Relaxed structures: P4/nmm PaAs2(001) on Im-3m W(110)

4 cells of PaAs2(001) on 9 of W(110), with [010] along [1-12]; the film is strained by +2.6% and −3.2% in the plane and +0.5% along its normal. The learned potential PET-MAD placed the film on the substrate, for up to three pairs of terminations. DFT then relaxed up to 6 Å on each side of the interface, with the rest of the substrate held and the rest of the film rigid, and the same atoms of each slab alone.

The interface (32 As, 16 Pa and 54 W atoms), relaxed in r2SCAN+rVV10:
102
Lattice="0 7.7376 0 -8.2069 0 0 0 0 40.96" pbc="T T F"
W -7.294 1.292 6.806
W -4.559 1.292 6.806
W -1.823 1.292 6.806
W -8.206 3.872 6.806
W -5.47 3.872 6.806
W -2.735 3.872 6.806
W -6.382 6.451 6.806
W -3.647 6.451 6.806
W -0.911 6.451 6.806
W -8.206 0.001 8.957
W -5.47 0.001 8.957
W -2.734 0.001 8.957
W -6.382 2.58 8.957
W -3.646 2.58 8.957
W -0.911 2.58 8.957
W -7.294 5.16 8.957
W -4.558 5.16 8.957
W -1.823 5.16 8.957
W -7.295 1.29 11.185
W -4.559 1.29 11.185
W -1.824 1.29 11.185
W -5.471 3.869 11.185
W -2.736 3.869 11.185
W 0 3.869 11.185
W -6.383 6.448 11.185
W -3.647 6.448 11.185
W -0.912 6.448 11.185
W -6.382 2.583 13.412
W -3.644 2.579 13.42
W -0.918 2.58 13.413
W -7.295 5.158 13.414
W -4.555 5.16 13.418
W -1.828 5.156 13.418
W -5.465 7.736 13.413
W -2.739 7.737 13.42
W 0 7.733 13.412
W -7.295 1.289 15.613
W -0.011 3.858 15.634
W -6.371 6.457 15.634
W -4.557 1.304 15.655
W -1.825 1.273 15.655
W -5.452 3.874 15.654
W -2.744 3.877 15.688
W -3.639 6.438 15.689
W -0.93 6.441 15.655
W -7.294 5.157 17.723
W -5.511 0.036 17.83
W -0.871 2.542 17.829
W -6.396 2.592 17.854
W -3.607 2.583 17.859
W -8.193 7.723 17.855
W -2.774 7.732 17.858
W -4.604 5.161 17.998
W -1.777 5.154 17.997
As -5.093 3.273 19.959
As -1.288 7.035 19.959
As -1.26 3.3 20.183
As -5.118 7.005 20.18
Pa -7.294 5.155 20.545
Pa -7.293 1.286 20.62
Pa -3.19 1.285 20.837
Pa -3.189 5.153 21.003
As -5.287 1.28 22.989
As -1.089 1.286 22.989
As -7.313 3.23 22.974
As -5.354 5.143 23.033
As -1.023 5.162 23.033
As -7.27 7.076 22.974
As -3.259 3.188 23.114
As -3.117 7.119 23.114
Pa -5.239 3.219 25.297
Pa -1.136 3.219 25.297
Pa -5.239 7.087 25.297
Pa -1.136 7.087 25.297
As -7.291 1.285 25.979
As -3.188 1.285 25.979
As -7.291 5.154 25.979
As -3.188 5.154 25.979
As -5.24 3.219 28.239
As -1.136 3.219 28.239
As -5.24 7.088 28.239
As -1.136 7.088 28.239
Pa -7.291 1.284 28.922
Pa -3.188 1.284 28.922
Pa -7.291 5.153 28.922
Pa -3.188 5.153 28.922
As -5.237 1.282 31.192
As -1.134 1.282 31.192
As -7.304 3.21 31.207
As -3.2 3.21 31.207
As -5.237 5.151 31.192
As -1.134 5.151 31.192
As -7.304 7.079 31.207
As -3.2 7.079 31.207
Pa -5.244 3.222 33.447
Pa -1.141 3.222 33.447
Pa -5.244 7.091 33.447
Pa -1.141 7.091 33.447
As -7.298 1.287 34.197
As -3.195 1.287 34.197
As -7.298 5.156 34.197
As -3.195 5.156 34.197

The strained slab of P4/nmm PaAs2(001) alone (32 As and 16 Pa atoms), relaxed in r2SCAN+rVV10:
48
Lattice="0 7.7376 0 -8.2069 0 0 0 0 28" pbc="T T F"
As -5.223 3.204 6.888
As -1.12 3.204 6.887
As -5.223 7.073 6.888
As -1.12 7.073 6.887
Pa -7.275 1.27 7.658
Pa -3.172 1.271 7.658
Pa -7.276 5.139 7.658
Pa -3.172 5.139 7.657
As -5.221 1.273 9.886
As -1.115 1.273 9.887
As -7.276 3.206 9.923
As -3.173 3.206 9.923
As -5.219 5.142 9.886
As -1.119 5.142 9.886
As -7.275 7.075 9.923
As -3.172 7.075 9.923
Pa -5.223 3.205 12.188
Pa -1.119 3.205 12.188
Pa -5.223 7.074 12.188
Pa -1.119 7.074 12.188
As -7.274 1.271 12.871
As -3.171 1.271 12.871
As -7.274 5.14 12.871
As -3.171 5.14 12.871
As -5.223 3.206 15.13
As -1.119 3.206 15.13
As -5.223 7.074 15.13
As -1.119 7.074 15.13
Pa -7.274 1.27 15.813
Pa -3.171 1.27 15.813
Pa -7.274 5.139 15.813
Pa -3.171 5.139 15.813
As -5.221 1.268 18.084
As -1.117 1.268 18.084
As -7.287 3.196 18.099
As -3.183 3.196 18.099
As -5.221 5.137 18.084
As -1.117 5.137 18.084
As -7.287 7.065 18.099
As -3.183 7.065 18.099
Pa -5.228 3.208 20.339
Pa -1.124 3.208 20.339
Pa -5.228 7.077 20.339
Pa -1.124 7.077 20.339
As -7.282 1.273 21.089
As -3.178 1.273 21.089
As -7.282 5.142 21.089
As -3.178 5.142 21.089
